Relaxed surfaces of ThRhGeSi2 (I4mm)

Miller indices refer to the conventional cell with roughly a = 4.3 Å, c = 9.8 Å. A slab's termination, or an adsorbate's site, needn't be the most stable one. Unless it was free, the lattice is the bulk crystal's, which may come from another functional.

A (100) slab (4 Ge, 4 Rh, 8 Si and 4 Th atoms), relaxed in RPBE:
20
Lattice="4.3579 0 0 0 9.8475 0 0 0 22.1568" pbc="T T F"
Ge 2.179 0.949 7.663
Si 0 2.445 7.763
Si 0 7.21 7.786
Rh 2.179 8.25 7.94
Th 2.179 4.846 8.063
Th 0 9.805 9.916
Si 2.179 2.277 9.964
Ge 0 5.725 10.011
Si 2.179 7.214 9.967
Rh 0 3.267 10.08
Ge 2.179 0.802 12.146
Rh 2.179 8.19 12.077
Si 0 2.29 12.19
Th 2.179 4.881 12.24
Si 0 7.2 12.193
Th 0 9.769 14.094
Rh 0 3.327 14.217
Si 2.179 2.286 14.371
Si 2.179 7.369 14.394
Ge 0 5.873 14.494

A (100) slab with H added as an adsorbate (8 Ge, 1 H, 8 Rh, 16 Si and 8 Th atoms), relaxed in RPBE with the first 20 atoms held:
41
Lattice="8.7158 0 0 0 9.8475 0 0 0 22.1568" pbc="T T F"
Ge 2.179 0.949 6.413
Ge 6.537 0.949 6.413
Si 0 2.445 6.513
Si 4.358 2.445 6.513
Si 0 7.21 6.536
Si 4.358 7.21 6.536
Rh 2.179 8.25 6.69
Rh 6.537 8.25 6.69
Th 2.179 4.846 6.813
Th 6.537 4.846 6.813
Si 2.179 2.277 8.714
Si 6.537 2.277 8.714
Si 2.179 7.214 8.717
Si 6.537 7.214 8.717
Th 0 9.805 8.666
Th 4.358 9.805 8.666
Rh 0 3.267 8.83
Rh 4.358 3.267 8.83
Ge 0 5.725 8.761
Ge 4.358 5.725 8.761
Rh 2.166 8.191 10.831
Rh 6.549 8.191 10.831
Ge 2.172 0.8 10.873
Ge 6.544 0.8 10.873
Si 0 2.285 10.95
Si 4.358 2.285 10.937
Si 4.358 7.206 10.917
Th 2.177 4.871 10.978
Th 6.539 4.871 10.978
Si 0 7.18 10.988
Th 4.358 9.752 12.813
Rh 4.358 3.383 12.941
Th 0 9.794 12.87
Si 2.256 2.279 13.085
Si 6.46 2.279 13.085
Rh 0 3.204 13.065
Si 2.116 7.329 13.125
Si 6.599 7.329 13.125
Ge 4.358 5.903 13.243
Ge 0 5.754 13.28
H 0 2.026 14.272

A (100) slab with H added as an adsorbate (8 Ge, 1 H, 8 Rh, 16 Si and 8 Th atoms), relaxed in RPBE with the first 20 atoms held:
41
Lattice="8.7158 0 0 0 9.8475 0 0 0 22.1568" pbc="T T F"
Ge 2.179 0.949 6.413
Ge 6.537 0.949 6.413
Si 0 2.445 6.513
Si 4.358 2.445 6.513
Si 0 7.21 6.536
Si 4.358 7.21 6.536
Rh 2.179 8.25 6.69
Rh 6.537 8.25 6.69
Th 2.179 4.846 6.813
Th 6.537 4.846 6.813
Si 2.179 2.277 8.714
Si 6.537 2.277 8.714
Si 2.179 7.214 8.717
Si 6.537 7.214 8.717
Th 0 9.805 8.666
Th 4.358 9.805 8.666
Rh 0 3.267 8.83
Rh 4.358 3.267 8.83
Ge 0 5.725 8.761
Ge 4.358 5.725 8.761
Rh 2.179 8.195 10.828
Rh 6.537 8.178 10.831
Ge 2.179 0.815 10.853
Ge 6.537 0.775 10.878
Si 4.396 2.274 10.938
Si 8.677 2.274 10.938
Th 2.179 4.865 10.978
Th 6.537 4.878 10.957
Si 0.002 7.195 10.959
Si 4.355 7.195 10.959
Th 0.034 9.78 12.843
Th 4.324 9.78 12.843
Si 6.537 2.286 13.034
Rh 0.025 3.284 12.988
Rh 4.333 3.284 12.988
Si 2.179 7.321 13.117
Si 6.537 7.343 13.137
Ge 4.363 5.831 13.241
Ge 8.711 5.831 13.241
Si 2.179 2.463 13.368
H 2.179 0.768 13.75

A (100) slab with H added as an adsorbate (8 Ge, 1 H, 8 Rh, 16 Si and 8 Th atoms), relaxed in RPBE with the first 20 atoms held:
41
Lattice="8.7158 0 0 0 9.8475 0 0 0 22.1568" pbc="T T F"
Ge 2.179 0.949 6.413
Ge 6.537 0.949 6.413
Si 0 2.445 6.513
Si 4.358 2.445 6.513
Si 0 7.21 6.536
Si 4.358 7.21 6.536
Rh 2.179 8.25 6.69
Rh 6.537 8.25 6.69
Th 2.179 4.846 6.813
Th 6.537 4.846 6.813
Si 2.179 2.277 8.714
Si 6.537 2.277 8.714
Si 2.179 7.214 8.717
Si 6.537 7.214 8.717
Th 0 9.805 8.666
Th 4.358 9.805 8.666
Rh 0 3.267 8.83
Rh 4.358 3.267 8.83
Ge 0 5.725 8.761
Ge 4.358 5.725 8.761
Rh 6.537 8.193 10.824
Ge 2.179 0.805 10.895
Ge 6.537 0.804 10.874
Si 4.365 2.287 10.936
Si 8.709 2.287 10.936
Th 2.179 4.824 10.938
Si 4.363 7.188 10.944
Si 8.71 7.188 10.944
Rh 2.179 8.188 10.855
Th 6.537 4.886 10.977
Th 4.377 9.793 12.831
Th 8.697 9.793 12.831
Rh 0.002 3.315 12.966
Rh 4.356 3.315 12.966
Si 2.179 7.226 13.038
Si 2.179 2.281 13.138
Si 6.537 2.286 13.108
Si 6.537 7.399 13.148
Ge 4.398 5.852 13.274
Ge 8.675 5.852 13.274
H 2.179 8.42 14.121

A (100) slab with CH3 added as an adsorbate (1 C, 8 Ge, 3 H, 8 Rh, 16 Si and 8 Th atoms), relaxed in RPBE with the first 20 atoms held:
44
Lattice="8.7158 0 0 0 9.8475 0 0 0 22.1568" pbc="T T F"
Ge 2.179 0.949 6.413
Ge 6.537 0.949 6.413
Si 0 2.445 6.513
Si 4.358 2.445 6.513
Si 0 7.21 6.536
Si 4.358 7.21 6.536
Rh 2.179 8.25 6.69
Rh 6.537 8.25 6.69
Th 2.179 4.846 6.813
Th 6.537 4.846 6.813
Si 2.179 2.277 8.714
Si 6.537 2.277 8.714
Si 2.179 7.214 8.717
Si 6.537 7.214 8.717
Th 0 9.805 8.666
Th 4.358 9.805 8.666
Rh 0 3.267 8.83
Rh 4.358 3.267 8.83
Ge 0 5.725 8.761
Ge 4.358 5.725 8.761
Rh 2.191 8.193 10.817
Rh 6.525 8.193 10.817
Ge 2.13 0.784 10.912
Ge 6.586 0.784 10.912
Si 0 2.262 10.943
Si 4.358 2.264 10.924
Th 2.17 4.868 10.969
Th 6.546 4.868 10.969
Si 0 7.237 10.958
Si 4.358 7.196 10.963
Th 4.358 9.777 12.826
Rh 4.358 3.328 12.936
Rh 0 3.358 12.939
Si 2.183 2.306 13.084
Si 6.533 2.306 13.084
Si 2.218 7.313 13.105
Si 6.497 7.313 13.105
Th 0 9.748 13.134
Ge 4.358 5.834 13.243
Ge 0 5.883 13.233
C 0 9.591 15.584
H 0.888 0.268 15.985
H 7.828 0.268 15.985
H 0 8.57 16

A (100) slab with CH3 added as an adsorbate (1 C, 8 Ge, 3 H, 8 Rh, 16 Si and 8 Th atoms), relaxed in RPBE with the first 20 atoms held:
44
Lattice="8.7158 0 0 0 9.8475 0 0 0 22.1568" pbc="T T F"
Ge 2.179 0.949 6.413
Ge 6.537 0.949 6.413
Si 0 2.445 6.513
Si 4.358 2.445 6.513
Si 0 7.21 6.536
Si 4.358 7.21 6.536
Rh 2.179 8.25 6.69
Rh 6.537 8.25 6.69
Th 2.179 4.846 6.813
Th 6.537 4.846 6.813
Si 2.179 2.277 8.714
Si 6.537 2.277 8.714
Si 2.179 7.214 8.717
Si 6.537 7.214 8.717
Th 0 9.805 8.666
Th 4.358 9.805 8.666
Rh 0 3.267 8.83
Rh 4.358 3.267 8.83
Ge 0 5.725 8.761
Ge 4.358 5.725 8.761
Si 0 7.245 10.807
Rh 2.188 8.191 10.834
Rh 6.528 8.191 10.834
Ge 2.19 0.797 10.884
Ge 6.526 0.797 10.884
Si 0 2.265 10.924
Si 4.358 2.302 10.946
Si 4.358 7.18 10.941
Th 2.129 4.899 11.057
Th 6.587 4.899 11.057
Th 0 9.74 12.816
Th 4.358 9.742 12.84
Rh 0 3.31 12.932
Rh 4.358 3.334 12.969
Si 2.184 2.265 13.102
Si 6.531 2.265 13.102
Si 2.155 7.369 13.147
Si 6.561 7.369 13.147
Ge 4.358 5.895 13.261
Ge 0 5.855 13.577
C 0 5.797 15.616
H 0.895 5.256 15.949
H 7.818 5.26 15.949
H 0.002 6.811 16.037

A (100) slab with CH3 added as an adsorbate (1 C, 8 Ge, 3 H, 8 Rh, 16 Si and 8 Th atoms), relaxed in RPBE with the first 20 atoms held:
44
Lattice="8.7158 0 0 0 9.8475 0 0 0 22.1568" pbc="T T F"
Ge 2.179 0.949 6.413
Ge 6.537 0.949 6.413
Si 0 2.445 6.513
Si 4.358 2.445 6.513
Si 0 7.21 6.536
Si 4.358 7.21 6.536
Rh 2.179 8.25 6.69
Rh 6.537 8.25 6.69
Th 2.179 4.846 6.813
Th 6.537 4.846 6.813
Si 2.179 2.277 8.714
Si 6.537 2.277 8.714
Si 2.179 7.214 8.717
Si 6.537 7.214 8.717
Th 0 9.805 8.666
Th 4.358 9.805 8.666
Rh 0 3.267 8.83
Rh 4.358 3.267 8.83
Ge 0 5.725 8.761
Ge 4.358 5.725 8.761
Ge 6.537 0.8 10.847
Rh 6.537 8.181 10.827
Ge 2.179 0.777 10.883
Si 0.007 2.279 10.922
Si 4.351 2.279 10.922
Si 4.37 7.168 10.924
Si 8.704 7.168 10.924
Rh 2.179 8.153 10.921
Th 2.179 4.835 10.972
Th 6.537 4.861 10.961
Th 4.41 9.785 12.784
Th 8.663 9.785 12.784
Rh 4.367 3.266 12.964
Rh 8.707 3.266 12.964
Si 2.179 2.233 13.111
Si 6.537 2.25 13.127
Si 2.179 7.145 13.133
Si 6.537 7.356 13.143
Ge 4.412 5.788 13.211
Ge 8.662 5.788 13.211
C 2.179 7.933 14.943
H 1.29 8.539 15.198
H 3.068 8.539 15.198
H 2.179 7.081 15.642
